Relaxed structures from a DFT study of the Al-terminated θ-CuAl2(110) / 8.2 F atoms per nm² / Al2-terminated θ-CuAl2(110) junction

They can include metastable forms and reference structures, such as a clean host or a free molecule. Learned potentials proposed many of the starting structures, and made any amorphous part.

The stack (Al66Cu36F5), relaxed in r2SCAN under constraints:
107
Lattice="8.3568 0 0 -4.0469 7.3115 0 0 0 39" pbc="T T F"
Al 3.536 1.273 6.5
Al -0.599 3.71 6.5
Al 3.624 6.147 6.5
Cu 1.425 0.054 7.27
Cu -0.642 1.273 7.27
Cu 5.647 2.491 7.27
Cu 3.58 3.71 7.27
Cu 1.512 4.929 7.27
Cu -0.555 6.147 7.27
Al 5.603 0.054 8.041
Al 1.469 2.491 8.041
Al -2.666 4.929 8.041
Al 0 0 9.392
Al 2.85 0.109 9.392
Al 4.222 2.437 9.392
Al -1.285 2.546 9.392
Al 0.088 4.874 9.392
Al 2.937 4.983 9.392
Al 5.603 0.054 10.744
Al 1.469 2.491 10.744
Al -2.666 4.929 10.744
Cu 1.426 0.054 11.5
Cu -0.644 1.274 11.5
Cu 5.647 2.492 11.488
Cu 3.581 3.709 11.5
Cu 1.511 4.929 11.5
Cu -0.555 6.147 11.488
Al 3.548 1.266 12.227
Al -0.611 3.717 12.226
Al 3.624 6.147 12.239
Al 6.294 1.234 13.6
Al 0.768 1.303 13.578
Al 2.171 3.683 13.578
Al 5.002 3.751 13.599
Al -1.968 6.104 13.6
Al 0.86 6.193 13.6
Al 3.582 1.248 14.866
Al -0.644 3.739 14.866
Al 3.624 6.149 14.902
Cu 1.427 0.055 15.784
Cu -0.644 1.276 15.784
Cu 5.648 2.493 15.789
Cu 3.582 3.711 15.785
Cu 1.511 4.932 15.785
Cu -0.554 6.149 15.789
Al 1.469 2.493 15.911
Al 5.611 0.052 16.153
Al -2.673 4.935 16.153
F 5.553 0.087 18.038
Al 0.216 0.368 18.038
F 3.411 1.35 18.038
Al 6.875 2.205 18.037
Al 4.421 2.783 18.039
F -0.473 3.639 18.038
Al 2.723 4.62 18.038
F -2.615 4.902 18.038
Al 0.293 5.216 18.039
F 3.624 6.15 18.038
Al -1.401 7.083 18.037
Al 5.612 0.053 19.923
Al -2.672 4.936 19.923
Al 1.47 2.495 20.165
Cu 1.428 0.057 20.292
Cu -0.643 1.278 20.292
Cu 5.648 2.495 20.287
Cu 3.583 3.712 20.292
Cu 1.511 4.933 20.292
Cu -0.554 6.151 20.287
Al 3.583 1.249 21.212
Al -0.643 3.74 21.212
Al 3.625 6.151 21.176
Al 6.295 1.236 22.475
Al 0.769 1.305 22.499
Al 2.171 3.684 22.499
Al 5.001 3.754 22.475
Al -1.969 6.107 22.475
Al 0.862 6.194 22.475
Al 3.625 6.152 23.842
Al 3.549 1.271 23.854
Al -0.608 3.722 23.854
Cu 1.427 0.059 24.577
Cu -0.641 1.278 24.577
Cu 5.649 2.496 24.577
Cu 3.582 3.715 24.577
Cu 1.514 4.933 24.577
Cu -0.553 6.152 24.577
Al 5.605 0.059 25.347
Al 1.47 2.496 25.347
Al -2.664 4.933 25.347
Al 0.002 0.005 26.699
Al 2.851 0.113 26.699
Al 4.224 2.442 26.699
Al -1.283 2.55 26.699
Al 0.089 4.879 26.699
Al 2.939 4.988 26.699
Al 5.605 0.059 28.05
Al 1.47 2.496 28.05
Al -2.664 4.933 28.05
Cu 1.427 0.059 28.821
Cu -0.641 1.278 28.821
Cu 5.649 2.496 28.821
Cu 3.582 3.715 28.821
Cu 1.514 4.933 28.821
Cu -0.553 6.152 28.821
Al 3.538 1.278 29.591
Al -0.597 3.715 29.591
Al 3.625 6.152 29.591

The stack (Al66Cu36F5), relaxed in r2SCAN under constraints:
107
Lattice="8.3568 0 0 -4.0469 7.3115 0 0 0 39" pbc="T T F"
Al 3.536 1.273 6.5
Al -0.599 3.71 6.5
Al 3.624 6.147 6.5
Cu 1.425 0.054 7.27
Cu -0.642 1.273 7.27
Cu 5.647 2.491 7.27
Cu 3.58 3.71 7.27
Cu 1.512 4.929 7.27
Cu -0.555 6.147 7.27
Al 5.603 0.054 8.041
Al 1.469 2.491 8.041
Al -2.666 4.929 8.041
Al 0 0 9.392
Al 2.85 0.109 9.392
Al 4.222 2.437 9.392
Al -1.285 2.546 9.392
Al 0.088 4.874 9.392
Al 2.937 4.983 9.392
Al 5.603 0.054 10.744
Al 1.469 2.491 10.744
Al -2.666 4.929 10.744
Cu 1.425 0.055 11.495
Cu -0.643 1.274 11.499
Cu 5.648 2.492 11.499
Cu 3.58 3.71 11.495
Cu 1.512 4.929 11.499
Cu -0.554 6.147 11.499
Al 3.533 1.275 12.241
Al -0.599 3.71 12.25
Al 3.626 6.146 12.241
Al 6.297 1.231 13.605
Al 0.779 1.319 13.596
Al 2.163 3.666 13.597
Al 4.999 3.758 13.596
Al -1.974 6.105 13.597
Al 0.865 6.193 13.604
Al 3.54 1.274 14.905
Al -0.597 3.713 14.939
Al 3.622 6.151 14.905
Cu 1.426 0.057 15.768
Cu -0.641 1.28 15.766
Cu 5.652 2.497 15.766
Cu 3.581 3.713 15.768
Cu 1.51 4.928 15.766
Cu -0.554 6.145 15.766
Al -2.654 4.925 16.15
Al 5.604 0.057 16.187
Al 1.459 2.5 16.15
F 5.605 0.057 18.011
Al 0.171 0.387 18.012
F 3.588 1.247 18.01
F 1.576 2.432 18.011
Al -1.259 2.59 18.011
Al 4.478 2.774 18.012
Al 2.685 4.653 18.01
Al 0.065 4.836 18.011
F 5.587 4.994 18.011
F 3.576 6.18 18.01
Al -1.364 7.04 18.01
Al 5.606 0.059 19.834
Al 1.461 2.502 19.871
Al -2.652 4.927 19.871
Cu 1.428 0.059 20.253
Cu -0.639 1.282 20.256
Cu 5.653 2.499 20.256
Cu 3.582 3.714 20.253
Cu 1.512 4.93 20.256
Cu -0.553 6.147 20.256
Al 3.541 1.276 21.118
Al -0.596 3.714 21.085
Al 3.624 6.153 21.118
Al 6.298 1.233 22.418
Al 0.78 1.322 22.425
Al 2.163 3.669 22.425
Al 5.001 3.76 22.425
Al -1.973 6.107 22.425
Al 0.866 6.196 22.418
Al 3.536 1.279 23.784
Al -0.597 3.715 23.777
Al 3.628 6.151 23.784
Cu 1.427 0.059 24.521
Cu -0.64 1.278 24.521
Cu 5.649 2.496 24.521
Cu 3.582 3.715 24.521
Cu 1.515 4.933 24.521
Cu -0.553 6.152 24.521
Al 5.605 0.059 25.291
Al 1.471 2.496 25.291
Al -2.664 4.933 25.291
Al 0.002 0.005 26.643
Al 2.852 0.113 26.643
Al 4.224 2.442 26.643
Al -1.283 2.551 26.643
Al 0.09 4.879 26.643
Al 2.939 4.988 26.643
Al 5.605 0.059 27.994
Al 1.471 2.496 27.994
Al -2.664 4.933 27.994
Cu 1.427 0.059 28.764
Cu -0.64 1.278 28.764
Cu 5.649 2.496 28.764
Cu 3.582 3.715 28.764
Cu 1.515 4.933 28.764
Cu -0.553 6.152 28.764
Al 3.538 1.278 29.535
Al -0.597 3.715 29.535
Al 3.626 6.152 29.535

The stack (Al66Cu36F5), relaxed in r2SCAN under constraints:
107
Lattice="8.3568 0 0 -4.0469 7.3115 0 0 0 39" pbc="T T F"
Al 3.536 1.273 6.5
Al -0.599 3.71 6.5
Al 3.624 6.147 6.5
Cu 1.425 0.054 7.27
Cu -0.642 1.273 7.27
Cu 5.647 2.491 7.27
Cu 3.58 3.71 7.27
Cu 1.512 4.929 7.27
Cu -0.555 6.147 7.27
Al 5.603 0.054 8.041
Al 1.469 2.491 8.041
Al -2.666 4.929 8.041
Al 0 0 9.392
Al 2.85 0.109 9.392
Al 4.222 2.437 9.392
Al -1.285 2.546 9.392
Al 0.088 4.874 9.392
Al 2.937 4.983 9.392
Al 5.603 0.054 10.744
Al 1.469 2.491 10.744
Al -2.666 4.929 10.744
Cu 1.424 0.063 11.506
Cu -0.642 1.272 11.493
Cu 5.651 2.479 11.491
Cu 3.574 3.709 11.494
Cu 1.508 4.935 11.487
Cu -0.552 6.15 11.502
Al 3.539 1.276 12.243
Al -0.59 3.705 12.245
Al 3.613 6.15 12.225
Al 5.028 3.743 13.519
Al 6.283 1.228 13.616
Al 0.741 1.331 13.62
Al 2.108 3.651 13.564
Al -1.921 6.193 13.591
Al 0.891 6.185 13.62
Al 3.506 1.237 14.908
Al -0.616 3.723 14.926
Al 3.622 6.263 14.877
Cu -2.668 4.961 15.545
Cu 1.422 0.072 15.819
Cu -0.68 1.289 15.819
Cu 5.599 2.492 15.826
Cu 1.533 4.912 15.822
Cu -0.548 6.159 15.811
Al 3.632 3.779 15.858
Al 5.58 0.059 16.183
Al 1.401 2.465 16.188
F 3.775 6.036 18.044
Al -1.438 7.05 18.048
F 5.644 0.015 18.076
Al 0.179 0.328 18.064
F 3.506 1.274 18.079
Al 6.844 2.216 18.067
F 1.391 2.543 18.082
F -0.796 3.815 18.055
Al 0.257 5.217 18.054
Al 4.416 2.784 18.224
Al 2.712 4.651 18.236
Al 5.567 0.053 19.967
Al 1.445 2.479 19.979
Cu 1.395 0.046 20.334
Cu -0.666 1.263 20.323
Al -2.697 4.922 20.255
Cu -0.587 6.145 20.333
Cu 5.635 2.482 20.375
Cu 3.545 3.7 20.419
Cu 1.469 4.926 20.363
Al 3.507 1.257 21.238
Al -0.578 3.674 21.273
Al 3.544 6.179 21.272
Al 6.273 1.224 22.538
Al 0.739 1.304 22.529
Al 0.835 6.187 22.535
Al 2.121 3.659 22.554
Al 4.968 3.742 22.58
Al -1.987 6.125 22.561
Al 3.51 1.273 23.903
Al -0.612 3.704 23.913
Al 3.583 6.157 23.913
Cu 1.398 0.056 24.641
Cu -0.669 1.275 24.641
Cu 5.621 2.493 24.641
Cu 3.553 3.712 24.641
Cu 1.486 4.93 24.641
Cu -0.581 6.149 24.641
Al 5.577 0.056 25.411
Al 1.442 2.493 25.411
Al -2.692 4.93 25.411
Al 8.33 0.002 26.762
Al 2.823 0.11 26.762
Al 4.196 2.439 26.762
Al -1.311 2.547 26.762
Al 0.061 4.876 26.762
Al 2.911 4.985 26.762
Al 5.577 0.056 28.114
Al 1.442 2.493 28.114
Al -2.692 4.93 28.114
Cu 1.398 0.056 28.884
Cu -0.669 1.275 28.884
Cu 5.621 2.493 28.884
Cu 3.553 3.712 28.884
Cu 1.486 4.93 28.884
Cu -0.581 6.149 28.884
Al 3.51 1.275 29.655
Al -0.625 3.712 29.655
Al 3.597 6.149 29.655

The stack (Al68Cu37F5), relaxed in r2SCAN under constraints:
110
Lattice="8.3568 0 0 -4.0469 7.3115 0 0 0 39" pbc="T T F"
Al 3.536 1.273 6.5
Al -0.599 3.71 6.5
Al 3.624 6.147 6.5
Cu 1.425 0.054 7.27
Cu -0.642 1.273 7.27
Cu 5.647 2.491 7.27
Cu 3.58 3.71 7.27
Cu 1.512 4.929 7.27
Cu -0.555 6.147 7.27
Al 5.603 0.054 8.041
Al 1.469 2.491 8.041
Al -2.666 4.929 8.041
Al 0 0 9.392
Al 2.85 0.109 9.392
Al 4.222 2.437 9.392
Al -1.285 2.546 9.392
Al 0.088 4.874 9.392
Al 2.937 4.983 9.392
Al 5.603 0.054 10.744
Al 1.469 2.491 10.744
Al -2.666 4.929 10.744
Cu 1.43 0.06 11.516
Cu -0.638 1.264 11.491
Cu 5.636 2.482 11.492
Cu 3.576 3.708 11.506
Cu 1.522 4.939 11.491
Cu -0.558 6.16 11.497
Al -0.6 3.711 12.142
Al 3.531 1.272 12.309
Al 3.637 6.147 12.272
Al 6.308 1.213 13.576
Al 0.786 1.307 13.62
Al 2.16 3.666 13.587
Al 5.002 3.788 13.582
Al 0.84 6.197 13.587
Al -1.975 6.141 13.652
Al -0.612 3.75 14.736
Al 3.563 1.246 15.014
Al 3.653 6.165 14.981
Cu -0.654 1.277 15.708
Cu 5.671 2.493 15.655
Cu 3.608 3.72 15.719
Cu 1.523 4.965 15.684
Cu -0.56 6.122 15.778
Cu 1.414 0.041 15.926
Al 1.497 2.539 16.149
Al 5.6 0.063 16.327
Al -2.668 4.853 16.418
Cu -0.654 3.543 17.165
Al 2.792 4.598 17.799
Al 0.102 1.204 18.014
Al -1.349 6.589 18.089
F 5.566 0.151 18.151
F 3.555 6.022 18.517
F 1.388 4.838 18.902
F 5.433 2.437 19.019
F 3.412 3.674 19.221
Al -2.043 4.029 19.25
Al 4.721 0.875 19.55
Al 0.455 3.389 19.459
Al 2.067 1.219 19.724
Al -3.454 6.29 19.748
Al 7.604 1.17 20.899
Al -0.717 6.131 20.892
Al 3.412 3.699 21.106
Cu -0.78 3.671 21.556
Cu 5.512 4.839 21.631
Cu 5.479 0.017 21.68
Cu 3.445 1.293 21.741
Cu 1.317 2.509 21.685
Cu 3.483 6.111 21.789
Al 1.313 0.026 22.417
Al 1.322 4.927 22.419
Al 5.547 2.444 22.462
Al 6.888 0.108 23.815
Al -0.096 2.435 23.775
Al 2.734 2.518 23.825
Al 4.143 4.825 23.827
Al -1.386 4.928 23.755
Al -0.005 7.267 23.798
Al 1.289 0.018 25.127
Al 1.367 4.885 25.128
Al 5.517 2.458 25.153
Cu 5.465 0.018 25.892
Cu 3.398 1.237 25.892
Cu 1.331 2.456 25.892
Cu -0.737 3.674 25.892
Cu 5.553 4.893 25.892
Cu 3.486 6.111 25.892
Al 7.576 1.237 26.662
Al 3.442 3.674 26.662
Al -0.693 6.111 26.662
Al 1.973 1.183 28.014
Al 4.823 1.291 28.014
Al 6.195 3.62 28.014
Al 0.688 3.729 28.014
Al 2.061 6.057 28.014
Al 4.91 6.166 28.014
Al 7.576 1.237 29.365
Al 3.442 3.674 29.365
Al -0.693 6.111 29.365
Cu 5.465 0.018 30.136
Cu 3.398 1.237 30.136
Cu 1.331 2.456 30.136
Cu -0.737 3.674 30.136
Cu 5.553 4.893 30.136
Cu 3.486 6.111 30.136
Al 1.287 0.018 30.906
Al 5.509 2.456 30.906
Al 1.375 4.893 30.906

The stack (Al68Cu37F5), relaxed in r2SCAN under constraints:
110
Lattice="8.3568 0 0 -4.0469 7.3115 0 0 0 39" pbc="T T F"
Al 3.536 1.273 6.5
Al -0.599 3.71 6.5
Al 3.624 6.147 6.5
Cu 1.425 0.054 7.27
Cu -0.642 1.273 7.27
Cu 5.647 2.491 7.27
Cu 3.58 3.71 7.27
Cu 1.512 4.929 7.27
Cu -0.555 6.147 7.27
Al 5.603 0.054 8.041
Al 1.469 2.491 8.041
Al -2.666 4.929 8.041
Al 0 0 9.392
Al 2.85 0.109 9.392
Al 4.222 2.437 9.392
Al -1.285 2.546 9.392
Al 0.088 4.874 9.392
Al 2.937 4.983 9.392
Al 5.603 0.054 10.744
Al 1.469 2.491 10.744
Al -2.666 4.929 10.744
Cu 1.442 0.068 11.496
Cu -0.632 1.292 11.496
Cu 5.646 2.49 11.488
Cu 3.572 3.69 11.501
Cu 1.506 4.924 11.507
Cu -0.552 6.155 11.501
Al 3.621 6.154 12.115
Al -0.595 3.719 12.235
Al 3.555 1.259 12.314
Al 6.304 1.216 13.584
Al 0.779 1.318 13.601
Al 2.146 3.687 13.614
Al 5.008 3.749 13.57
Al -1.943 6.115 13.604
Al 0.858 6.2 13.631
Al 3.592 6.182 14.707
Al -0.566 3.704 14.862
Al 3.593 1.242 15.03
Cu 1.417 0.051 15.701
Cu 5.672 2.445 15.691
Cu 3.581 3.715 15.691
Cu 7.687 1.201 15.788
Cu -0.519 6.178 15.842
Cu 1.601 5.03 15.85
Al -2.653 4.845 16.042
Al 1.43 2.508 16.166
Al 5.586 0.121 16.682
Cu 3.893 6.249 17.156
Al -1.111 2.491 17.805
Al 0.061 4.787 17.787
Al -2.064 6.6 17.961
Al 2.707 4.383 18.149
F 5.064 0.642 18.447
F 3.483 2.783 18.546
F 2.528 0.643 18.974
F 5.903 2.99 19.051
F -0.464 1.609 19.28
Al 4.003 1.464 19.629
Al 4.188 6.026 19.632
Al -1.757 4.581 19.726
Al 1.119 4.934 20.259
Al -0.648 1.632 21.122
Al 3.485 4.082 21.387
Al -0.638 6.542 21.636
Cu 5.531 0.44 21.758
Cu -2.78 5.322 21.834
Cu 3.493 1.687 21.934
Cu 1.398 2.916 21.926
Cu -0.682 4.051 21.877
Cu 3.524 6.587 21.911
Al 1.299 0.512 22.673
Al 5.636 2.83 22.661
Al 1.488 5.336 22.901
Al 4.135 0.409 24.039
Al 6.962 0.484 24.027
Al -0.015 2.836 24.04
Al 2.849 2.937 24.047
Al -1.321 5.339 24.04
Al 4.222 5.278 24.02
Al 1.373 0.433 25.362
Al 5.599 2.876 25.367
Al 1.468 5.305 25.488
Cu 5.554 0.436 26.133
Cu 3.487 1.655 26.133
Cu 1.42 2.873 26.133
Cu -0.648 4.092 26.133
Cu -2.715 5.31 26.133
Cu 3.575 6.529 26.133
Al -0.691 1.655 26.903
Al 3.531 4.092 26.903
Al -0.604 6.529 26.903
Al 2.062 1.6 28.254
Al 4.912 1.709 28.254
Al -2.072 4.037 28.254
Al 0.777 4.146 28.254
Al 2.15 6.475 28.254
Al -3.357 6.583 28.254
Al -0.691 1.655 29.606
Al 3.531 4.092 29.606
Al -0.604 6.529 29.606
Cu 5.554 0.436 30.376
Cu 3.487 1.655 30.376
Cu 1.42 2.873 30.376
Cu -0.648 4.092 30.376
Cu -2.715 5.31 30.376
Cu 3.575 6.529 30.376
Al 1.376 0.436 31.147
Al 5.598 2.873 31.147
Al 1.463 5.31 31.147

The stack (Al68Cu37F5), relaxed in r2SCAN under constraints:
110
Lattice="8.3568 0 0 -4.0469 7.3115 0 0 0 39" pbc="T T F"
Al 3.536 1.273 6.5
Al -0.599 3.71 6.5
Al 3.624 6.147 6.5
Cu 1.425 0.054 7.27
Cu -0.642 1.273 7.27
Cu 5.647 2.491 7.27
Cu 3.58 3.71 7.27
Cu 1.512 4.929 7.27
Cu -0.555 6.147 7.27
Al 5.603 0.054 8.041
Al 1.469 2.491 8.041
Al -2.666 4.929 8.041
Al 0 0 9.392
Al 2.85 0.109 9.392
Al 4.222 2.437 9.392
Al -1.285 2.546 9.392
Al 0.088 4.874 9.392
Al 2.937 4.983 9.392
Al 5.603 0.054 10.744
Al 1.469 2.491 10.744
Al -2.666 4.929 10.744
Cu 1.424 0.068 11.508
Cu -0.645 1.283 11.502
Cu 5.646 2.495 11.501
Cu 3.573 3.709 11.499
Cu 1.504 4.928 11.504
Cu -0.565 6.14 11.486
Al 3.535 1.272 12.231
Al 3.625 6.155 12.185
Al -0.606 3.712 12.265
Al 0.746 1.321 13.641
Al 6.254 1.255 13.607
Al 2.129 3.668 13.593
Al 4.985 3.765 13.6
Al -2.008 6.126 13.605
Al 0.831 6.202 13.577
Al 3.608 6.162 14.799
Al 3.441 1.289 14.869
Al -0.678 3.737 14.965
Cu -0.7 1.345 15.736
Cu 3.562 3.786 15.687
Cu 1.483 4.965 15.705
Cu -0.619 6.147 15.699
Cu 5.563 2.527 15.813
Cu 1.366 0.069 15.872
Al 5.498 0.079 16.118
Al 1.472 2.547 16.281
Al -2.674 4.943 16.415
Al 3.741 6.821 17.417
Al 3.885 2.393 17.745
Al 0.585 4.993 17.859
Cu 6.122 1.338 18.111
F -2.436 4.811 18.237
Al 1.737 0.839 18.376
F -0.345 3.628 18.5
F -0.248 6.159 18.902
F 3.864 3.725 18.987
F 1.671 4.769 19.275
Al 4.731 5.223 19.514
Al 4.261 0.473 19.588
Al 7.072 0.031 19.844
Al -0.062 2.344 19.753
Al 1.536 0.044 20.986
Al 5.777 2.404 21.056
Al 1.579 4.821 21.132
Cu -2.579 4.856 21.724
Cu 3.607 1.23 21.805
Cu 1.526 2.433 21.775
Cu -0.525 3.632 21.831
Cu 3.7 6.035 21.754
Cu 1.561 7.229 21.781
Al 3.666 3.628 22.501
Al -0.522 6.062 22.518
Al -0.57 1.166 22.557
Al 2.176 1.124 23.884
Al 5.037 1.226 23.896
Al -1.97 3.575 23.884
Al 0.898 3.677 23.92
Al 2.274 6.015 23.902
Al -3.244 6.101 23.876
Al -0.572 1.173 25.239
Al 3.647 3.621 25.217
Al -0.489 6.06 25.231
Cu 3.603 1.18 25.986
Cu 1.536 2.399 25.986
Cu -0.531 3.617 25.986
Cu -2.599 4.836 25.986
Cu 3.691 6.054 25.986
Cu 1.624 7.273 25.986
Al 5.714 2.399 26.757
Al 1.58 4.836 26.757
Al -2.555 7.273 26.757
Al 7.095 0.016 28.108
Al 0.111 2.344 28.108
Al 2.961 2.453 28.108
Al 4.333 4.782 28.108
Al -1.174 4.89 28.108
Al 0.199 7.219 28.108
Al 5.714 2.399 29.46
Al 1.58 4.836 29.46
Al -2.555 7.273 29.46
Cu 3.603 1.18 30.23
Cu 1.536 2.399 30.23
Cu -0.531 3.617 30.23
Cu -2.599 4.836 30.23
Cu 3.691 6.054 30.23
Cu 1.624 7.273 30.23
Al -0.575 1.18 31
Al 3.647 3.617 31
Al -0.487 6.054 31

The stack (Al68Cu37F5), relaxed in r2SCAN under constraints:
110
Lattice="8.3568 0 0 -4.0469 7.3115 0 0 0 39" pbc="T T F"
Al 3.536 1.273 6.5
Al -0.599 3.71 6.5
Al 3.624 6.147 6.5
Cu 1.425 0.054 7.27
Cu -0.642 1.273 7.27
Cu 5.647 2.491 7.27
Cu 3.58 3.71 7.27
Cu 1.512 4.929 7.27
Cu -0.555 6.147 7.27
Al 5.603 0.054 8.041
Al 1.469 2.491 8.041
Al -2.666 4.929 8.041
Al 0 0 9.392
Al 2.85 0.109 9.392
Al 4.222 2.437 9.392
Al -1.285 2.546 9.392
Al 0.088 4.874 9.392
Al 2.937 4.983 9.392
Al 5.603 0.054 10.744
Al 1.469 2.491 10.744
Al -2.666 4.929 10.744
Cu 1.422 0.055 11.49
Cu -0.648 1.271 11.495
Cu 5.642 2.495 11.487
Cu 3.574 3.704 11.502
Cu 1.511 4.926 11.506
Cu -0.552 6.154 11.491
Al -0.609 3.72 12.245
Al 3.539 1.274 12.269
Al 3.623 6.14 12.251
Al 6.258 1.234 13.581
Al 0.773 1.336 13.56
Al 2.15 3.694 13.623
Al 4.979 3.768 13.611
Al -1.978 6.081 13.575
Al 0.851 6.177 13.612
Al -0.656 3.736 14.912
Al 3.557 1.289 14.961
Al 3.57 6.172 14.984
Cu 1.403 0.038 15.619
Cu -0.677 1.268 15.66
Cu 5.624 2.517 15.732
Cu -0.558 6.192 15.726
Cu 3.565 3.793 15.75
Cu 1.486 4.996 15.838
Al 1.443 2.497 16.141
Al 5.578 0.144 16.469
Al -2.593 4.942 16.48
Al 0.39 0.253 17.729
Al -0.127 4.967 17.836
Al 4.39 3.029 17.914
Cu 2.064 3.796 18.094
F 5.71 0.184 18.327
F 3.911 6.332 18.696
F 1.795 0.306 18.835
F -0.398 1.481 18.768
F -0.323 6.17 19.212
Al 2.668 1.768 19.47
Al 0.339 3.021 19.532
Al -2.162 3.924 19.604
Al 5.311 1.35 19.741
Al 2.672 5.497 19.734
Al -0.419 6.051 21.046
Al 3.799 3.63 21.325
Al -0.535 1.137 21.55
Cu 3.703 1.166 21.685
Cu 1.586 2.385 21.67
Cu -0.511 3.615 21.748
Cu 1.711 7.179 21.662
Cu -2.497 4.901 21.837
Cu 3.778 6.03 21.92
Al 1.596 4.805 22.568
Al -2.394 7.267 22.559
Al 5.756 2.401 22.675
Al 0.199 2.356 23.917
Al 3.004 2.394 23.873
Al -1.083 4.901 23.927
Al 0.29 7.238 23.876
Al 7.138 0.004 23.953
Al 4.403 4.73 23.951
Al 5.775 2.388 25.297
Al 1.641 4.831 25.252
Al -2.471 7.273 25.256
Cu 3.674 1.173 26.005
Cu 1.606 2.391 26.005
Cu -0.461 3.61 26.005
Cu -2.528 4.829 26.005
Cu 3.761 6.047 26.005
Cu 1.694 7.266 26.005
Al -0.505 1.173 26.776
Al 3.717 3.61 26.776
Al -0.417 6.047 26.776
Al 2.249 1.118 28.127
Al 5.098 1.227 28.127
Al -1.886 3.556 28.127
Al 0.964 3.664 28.127
Al 2.336 5.993 28.127
Al -3.171 6.101 28.127
Al -0.505 1.173 29.479
Al 3.717 3.61 29.479
Al -0.417 6.047 29.479
Cu 3.674 1.173 30.249
Cu 1.606 2.391 30.249
Cu -0.461 3.61 30.249
Cu -2.528 4.829 30.249
Cu 3.761 6.047 30.249
Cu 1.694 7.266 30.249
Al 5.785 2.391 31.019
Al 1.65 4.829 31.019
Al -2.484 7.266 31.019

The stack (Al66Cu36F5), relaxed in r2SCAN under constraints:
107
Lattice="8.3568 0 0 -4.0469 7.3115 0 0 0 39" pbc="T T F"
Al 3.536 1.273 6.5
Al -0.599 3.71 6.5
Al 3.624 6.147 6.5
Cu 1.425 0.054 7.27
Cu -0.642 1.273 7.27
Cu 5.647 2.491 7.27
Cu 3.58 3.71 7.27
Cu 1.512 4.929 7.27
Cu -0.555 6.147 7.27
Al 5.603 0.054 8.041
Al 1.469 2.491 8.041
Al -2.666 4.929 8.041
Al 0 0 9.392
Al 2.85 0.109 9.392
Al 4.222 2.437 9.392
Al -1.285 2.546 9.392
Al 0.088 4.874 9.392
Al 2.937 4.983 9.392
Al 5.603 0.054 10.744
Al 1.469 2.491 10.744
Al -2.666 4.929 10.744
Cu 1.424 0.056 11.503
Cu -0.642 1.275 11.502
Cu 5.65 2.494 11.503
Cu 3.595 3.715 11.491
Cu 1.511 4.926 11.504
Cu -0.57 6.139 11.489
Al 3.537 1.274 12.237
Al 3.635 6.145 12.25
Al -0.608 3.71 12.27
Al 2.193 3.564 13.531
Al 0.833 6.298 13.528
Al 0.753 1.269 13.625
Al 6.325 1.284 13.621
Al 5.01 3.762 13.637
Al -2 6.095 13.629
Al 3.529 1.275 14.936
Al -0.646 3.722 14.981
Al 3.705 6.138 14.951
Cu 1.535 4.949 15.42
Cu -0.566 6.131 15.742
Cu 1.423 0.039 15.83
Cu -0.642 1.292 15.811
Cu 5.633 2.486 15.782
Cu 3.596 3.746 15.825
Al 5.592 0.058 16.2
Al 1.474 2.513 16.16
Al -2.577 4.87 16.619
F 1.374 4.954 17.763
F 5.48 0.03 18.048
F 1.482 2.552 18.041
Al 4.452 2.71 18.014
F 3.474 6.278 17.97
Al 0.165 0.424 18.064
F 3.465 1.242 18.083
Al -1.381 2.523 18.073
Al -1.446 6.994 18.069
Al 3.003 4.669 18.36
Al -0.293 4.763 18.407
Al 5.631 4.88 19.667
Al 5.529 0.027 19.895
Al 1.385 2.508 19.934
Cu 1.351 0.046 20.31
Cu 7.643 1.262 20.324
Cu 5.566 2.452 20.342
Cu 3.518 3.675 20.432
Cu -0.624 6.144 20.403
Cu 1.458 4.921 20.573
Al 3.461 1.247 21.216
Al -0.719 3.7 21.167
Al 3.601 6.137 21.196
Al 6.24 1.238 22.511
Al 0.692 1.278 22.51
Al 4.944 3.748 22.519
Al -2.055 6.091 22.505
Al 2.086 3.599 22.592
Al 0.793 6.221 22.578
Al 3.466 1.257 23.885
Al -0.678 3.698 23.873
Al 3.568 6.127 23.884
Cu 1.357 0.038 24.629
Cu 7.646 1.257 24.629
Cu 5.579 2.475 24.629
Cu 3.512 3.694 24.629
Cu 1.445 4.912 24.629
Cu -0.623 6.131 24.629
Al 5.535 0.038 25.399
Al 1.401 2.475 25.399
Al 5.623 4.912 25.399
Al 2.782 0.092 26.751
Al 4.154 2.421 26.751
Al -1.353 2.53 26.751
Al 0.02 4.858 26.751
Al 2.869 4.967 26.751
Al 4.242 7.295 26.751
Al 5.535 0.038 28.102
Al 1.401 2.475 28.102
Al 5.623 4.912 28.102
Cu 1.357 0.038 28.873
Cu 7.646 1.257 28.873
Cu 5.579 2.475 28.873
Cu 3.512 3.694 28.873
Cu 1.445 4.912 28.873
Cu -0.623 6.131 28.873
Al 3.468 1.257 29.643
Al -0.666 3.694 29.643
Al 3.556 6.131 29.643
